Relaxed point defects in MnFe5Co6 (Immm)

Each is one defect in a periodic cell, named by the atoms that it adds and removes. Nearby atoms may have rearranged, and its site needn't be the most stable one. Unless it was free, the lattice is the bulk crystal's, which may come from another functional.

One interstitial H atom (Co30Fe25HMn5, net moment 144.1 μB), relaxed in r2SCAN with the lattice free:
61
Lattice="-6.0359 2.8567 6.0312 8.0468 5.7111 0 -28.1654 -5.7089 0" pbc="T T T"
Co -28.162 -4.268 2.018
Fe -26.145 -2.876 2.013
Fe -22.124 -2.855 2.003
Co -24.137 -1.448 2.02
Co -20.113 -1.441 2.022
Co -16.09 -1.435 2.025
Fe -22.13 0.002 1.981
Fe -18.101 0 1.983
Fe -14.073 0.003 1.983
Fe -10.044 0.001 1.981
Co -16.083 1.439 2.025
Co -12.061 1.444 2.022
Co -4.02 1.449 2.018
Co -8.037 1.451 2.02
Fe -10.05 2.859 2.003
Fe -6.029 2.879 2.013
Fe -2.004 2.856 1.999
Co -4.012 4.272 2.018
Co 0.012 4.263 2.018
Fe 2.019 5.712 2.017
Fe -28.156 -2.851 4.023
Co -26.143 -1.41 3.985
Co -22.12 -1.403 3.986
Fe -24.133 0.005 4.004
Fe -20.112 0.025 3.994
Fe -16.087 0.002 4.007
Co -22.126 1.421 3.982
Co -18.094 1.417 3.989
Co -14.071 1.409 3.988
Co -10.054 1.407 3.986
Fe -16.08 2.858 4.025
Fe -12.063 2.857 3.99
Fe -8.047 2.857 4.025
Fe -4.018 2.855 4.023
Co -10.056 4.306 3.988
Co -6.033 4.297 3.989
Co -2.001 4.294 3.982
Fe -4.015 5.69 3.994
Fe 0.006 5.71 4.004
Co 2.016 7.125 3.985
Co -28.151 -1.399 6.019
Fe -30.155 -0.021 6.019
Fe -26.146 0.003 6.019
Fe -22.137 0.027 6.019
Co -28.163 1.398 6.019
Co -24.142 1.405 6.019
Co -20.108 1.418 6.019
Co -16.077 1.404 6.019
Mn -22.123 2.859 6.019
Mn -18.091 2.861 6.019
Mn -14.076 2.861 6.019
H -12.063 2.857 6.019
Mn -10.051 2.854 6.019
Mn -6.036 2.853 6.019
Co -16.082 4.319 6.019
Co -8.05 4.311 6.019
Co -4.019 4.297 6.019
Co -12.063 4.435 6.019
Fe -10.037 5.735 6.019
Fe -6.043 5.691 6.019
Co -4.017 6.991 6.019

One Mn vacancy (Co48Fe40Mn7, net moment 226.5 μB), relaxed in r2SCAN:
95
Lattice="-8.0452 5.6898 0 16.0905 0 0 0 0 -12.0623" pbc="T T T"
Fe 2.008 0.007 -10.077
Fe 6.034 0.008 -10.067
Fe 10.056 0.007 -10.073
Co -0.004 1.418 -10.059
Fe -2.01 2.843 -10.051
Fe 2.006 2.84 -10.055
Fe 10.058 2.845 -10.057
Fe 6.029 2.895 -10.112
Fe 6.051 5.649 -10.135
Co 4.022 1.445 -10.035
Co 12.078 1.428 -10.041
Co 8.04 1.453 -10.038
Co 4.008 4.25 -10.01
Co -4.025 4.256 -10.033
Co 0 4.254 -10.033
Co 8.061 4.27 -10.039
Co 2.008 1.409 -8.068
Co 6.033 1.42 -8.076
Co 10.057 1.411 -8.067
Co 14.081 1.399 -8.08
Co -6.031 4.285 -8.068
Co -2.012 4.285 -8.065
Co 2.006 4.285 -8.065
Co 6.035 4.284 -8.077
Fe -0.003 0.001 -8.049
Fe 4.022 0.005 -8.05
Fe 8.043 0.008 -8.049
Fe 12.072 0.003 -8.049
Fe -4.021 2.843 -8.031
Fe -0.003 2.842 -8.033
Fe 4.024 2.846 -8.026
Fe 8.042 2.85 -8.033
Fe 2.012 0.001 -6.031
Fe 6.034 0.009 -6.031
Fe 10.055 0.002 -6.031
Co -0.001 1.393 -6.031
Co 4.022 1.396 -6.031
Co 8.044 1.399 -6.031
Co 12.069 1.394 -6.031
Mn -2.011 2.839 -6.031
Mn 2.008 2.848 -6.031
Mn 10.057 2.848 -6.031
Mn 6.034 2.852 -6.031
Co -4.021 4.299 -6.031
Co -0.004 4.299 -6.031
Co 4.021 4.3 -6.031
Co 8.046 4.299 -6.031
Fe 6.033 5.687 -6.031
Fe -0.003 0.001 -4.013
Fe 4.022 0.005 -4.013
Fe 8.043 0.008 -4.013
Fe 12.072 0.003 -4.014
Co 2.008 1.409 -3.994
Co 6.033 1.42 -3.986
Co 10.057 1.411 -3.995
Co 14.081 1.399 -3.982
Fe -4.021 2.843 -4.031
Fe -0.003 2.842 -4.029
Fe 4.024 2.846 -4.036
Fe 8.042 2.85 -4.029
Co -6.031 4.285 -3.994
Co -2.012 4.285 -3.997
Co 2.006 4.285 -3.997
Co 6.035 4.284 -3.985
Co 4.008 4.25 -2.052
Fe 2.008 0.007 -1.986
Fe 6.034 0.008 -1.995
Fe 10.056 0.007 -1.989
Co -0.004 1.418 -2.004
Co 4.022 1.445 -2.027
Co 12.078 1.428 -2.022
Co 8.04 1.453 -2.025
Fe -2.01 2.843 -2.012
Fe 2.006 2.84 -2.007
Fe 10.058 2.845 -2.005
Fe 6.029 2.895 -1.951
Co -4.025 4.256 -2.03
Co 0 4.254 -2.029
Co 8.061 4.27 -2.023
Fe 6.051 5.649 -1.927
Mn 4.014 0.004 0
Mn 8.051 0.01 0
Co 1.982 1.434 0
Co -1.981 1.469 0
Co 6.033 1.452 0
Co 10.064 1.455 0
Fe -4.025 2.846 0
Fe 0.009 2.849 0
Fe 4.069 2.878 0
Fe 7.987 2.904 0
Co -2.01 4.244 0
Co 2.023 4.239 0
Co 10.023 4.26 0
Mn 4.093 5.641 0
Co 7.962 5.639 0

One Fe vacancy (Co48Fe39Mn8, net moment 226.8 μB), relaxed in r2SCAN:
95
Lattice="-8.0452 5.6898 0 16.0905 0 0 0 0 -12.0623" pbc="T T T"
Co 2.011 1.479 -12.05
Fe 6.031 0.002 -10.079
Fe 10.057 0.007 -10.071
Fe 14.082 0.002 -10.079
Fe -2.009 2.841 -10.058
Fe 6.032 2.841 -10.058
Fe 10.057 2.904 -10.13
Co -6.034 5.666 -10.103
Co 0.012 1.425 -10.041
Co 4.011 1.425 -10.041
Co 8.049 1.445 -10.04
Co 12.064 1.445 -10.04
Fe 2.011 2.851 -10.049
Co -4.021 4.256 -10.014
Co -0.001 4.253 -10.035
Co 4.023 4.253 -10.035
Co 8.043 4.256 -10.014
Fe 8.047 0.004 -8.054
Fe 12.067 0.004 -8.054
Co 2.011 1.396 -8.084
Co 6.033 1.407 -8.071
Co 10.057 1.42 -8.083
Co 14.081 1.407 -8.071
Co -6.034 4.286 -8.083
Co -2.009 4.282 -8.07
Co 2.011 4.283 -8.068
Co 6.032 4.282 -8.07
Fe 0.001 0.002 -8.048
Fe 4.022 0.002 -8.048
Fe 0.002 2.841 -8.036
Fe 4.021 2.841 -8.036
Fe 8.049 2.844 -8.034
Fe 12.064 2.844 -8.034
Fe 10.057 0.008 -6.036
Co 0.002 1.392 -6.038
Co 4.021 1.392 -6.038
Co 8.045 1.394 -6.037
Co 12.068 1.394 -6.037
Mn -2.009 2.845 -6.037
Mn 2.011 2.841 -6.035
Mn 6.032 2.845 -6.037
Mn 10.057 2.847 -6.038
Co -4.022 4.296 -6.038
Co 0.003 4.297 -6.036
Co 4.02 4.297 -6.036
Co 8.045 4.296 -6.038
Fe -6.034 5.685 -6.038
Fe -2.011 5.688 -6.038
Fe 6.033 5.688 -6.038
Fe 8.046 0.002 -4.019
Fe 12.067 0.002 -4.019
Co 2.011 1.399 -3.994
Co 6.033 1.406 -4.003
Co 10.057 1.418 -3.992
Co 14.081 1.406 -4.003
Fe 0.002 2.841 -4.036
Fe 4.02 2.841 -4.036
Fe 8.048 2.841 -4.041
Fe 12.065 2.841 -4.041
Co -6.034 4.279 -3.998
Co -2.007 4.28 -4.004
Co 2.011 4.282 -4.003
Co 6.029 4.28 -4.004
Fe -8.045 5.689 -4.024
Fe -4.023 5.689 -4.024
Co -4.008 4.245 -2.059
Co 8.03 4.245 -2.059
Fe 6.031 0.001 -1.994
Fe 10.057 0.005 -2.001
Fe 14.082 0.001 -1.994
Co 0.007 1.424 -2.028
Co 4.015 1.424 -2.028
Co 8.047 1.442 -2.034
Co 12.066 1.442 -2.034
Fe -2.005 2.838 -2.015
Fe 2.011 2.843 -2.014
Fe 6.028 2.838 -2.015
Co 0 4.252 -2.036
Co 4.023 4.252 -2.036
Fe -6.034 5.655 -1.968
Fe 10.057 2.9 -1.944
Mn 8.038 0 -0.005
Mn 12.075 0 -0.005
Co -1.996 1.441 -0.005
Co 6.018 1.441 -0.005
Co 10.057 1.446 -0.006
Fe -0.005 2.844 -0.004
Fe 4.028 2.844 -0.004
Fe 8.081 2.863 -0.008
Fe 12.033 2.863 -0.008
Co -2.029 4.239 -0.005
Co 2.011 4.243 -0.004
Co 6.051 4.239 -0.005
Mn -7.949 5.628 0.001
Mn -4.119 5.628 0.001

One Co vacancy (Co47Fe40Mn8, net moment 227.3 μB), relaxed in r2SCAN:
95
Lattice="-8.0452 5.6898 0 16.0905 0 0 0 0 -12.0623" pbc="T T T"
Fe -6.036 5.688 -10.067
Fe -2.01 5.688 -10.063
Fe 2.01 5.688 -10.063
Fe 6.036 5.688 -10.067
Co 0 1.436 -10.022
Co 4.027 1.438 -10.029
Co 8.045 1.44 -10.031
Co 12.064 1.438 -10.029
Fe -2.01 2.845 -10.049
Fe 2.01 2.845 -10.049
Fe 6.035 2.85 -10.045
Fe 10.056 2.85 -10.045
Co 0 4.245 -10.019
Co -4.021 4.253 -10.028
Co 4.021 4.253 -10.028
Co 8.045 4.264 -10.017
Co 2.026 1.402 -8.085
Co 6.034 1.41 -8.063
Co 10.057 1.41 -8.063
Co 14.064 1.402 -8.085
Co -6.036 4.289 -8.06
Co -2.005 4.274 -8.057
Co 2.005 4.274 -8.057
Co 6.036 4.289 -8.06
Fe 8.045 0.004 -8.045
Fe 0 0.054 -7.975
Fe -4.021 2.848 -8.021
Fe 0 2.81 -7.982
Fe 4.021 2.848 -8.021
Fe 8.045 2.853 -8.026
Fe -4.017 5.685 -8.04
Fe 4.017 5.685 -8.04
Fe 1.97 0.027 -6.031
Fe 6.029 0.003 -6.031
Fe 10.061 0.003 -6.031
Fe 14.121 0.027 -6.031
Co 4.008 1.395 -6.031
Co 8.045 1.403 -6.031
Co 12.083 1.395 -6.031
Mn -1.926 2.789 -6.031
Mn 1.926 2.789 -6.031
Mn 6.027 2.848 -6.031
Mn 10.064 2.848 -6.031
Co -4.01 4.29 -6.031
Co 0 4.335 -6.031
Co 4.01 4.29 -6.031
Co 8.045 4.294 -6.031
Fe 0 0.054 -4.087
Fe 0 2.81 -4.08
Fe 8.045 0.004 -4.017
Co 2.026 1.402 -3.977
Co 6.034 1.41 -3.999
Co 10.057 1.41 -3.999
Co 14.064 1.402 -3.977
Fe -4.021 2.848 -4.042
Fe 4.021 2.848 -4.042
Fe 8.045 2.853 -4.036
Co -6.036 4.289 -4.003
Co -2.005 4.274 -4.006
Co 2.005 4.274 -4.006
Co 6.036 4.289 -4.003
Fe -4.017 5.685 -4.022
Fe 4.017 5.685 -4.022
Co 0 1.436 -2.04
Co 4.027 1.438 -2.033
Co 8.045 1.44 -2.032
Co 12.064 1.438 -2.033
Fe -2.01 2.845 -2.013
Fe 2.01 2.845 -2.013
Fe 6.035 2.85 -2.017
Fe 10.056 2.85 -2.017
Co 0 4.245 -2.043
Co -4.021 4.253 -2.034
Co 4.021 4.253 -2.034
Co 8.045 4.264 -2.045
Fe -6.036 5.688 -1.995
Fe -2.01 5.688 -1.999
Fe 2.01 5.688 -1.999
Fe 6.036 5.688 -1.995
Mn 0 0.004 0
Mn 4.025 0.001 0
Mn 12.066 0.001 0
Co -2.013 1.452 0
Co 2.013 1.452 0
Co 6.037 1.453 0
Co 10.053 1.453 0
Fe -4.024 2.845 0
Fe 0 2.841 0
Fe 4.024 2.845 0
Fe 8.045 2.852 0
Co -2.01 4.238 0
Co 2.01 4.238 0
Co 6.033 4.24 0
Co 10.057 4.24 0
Mn 0 5.687 0
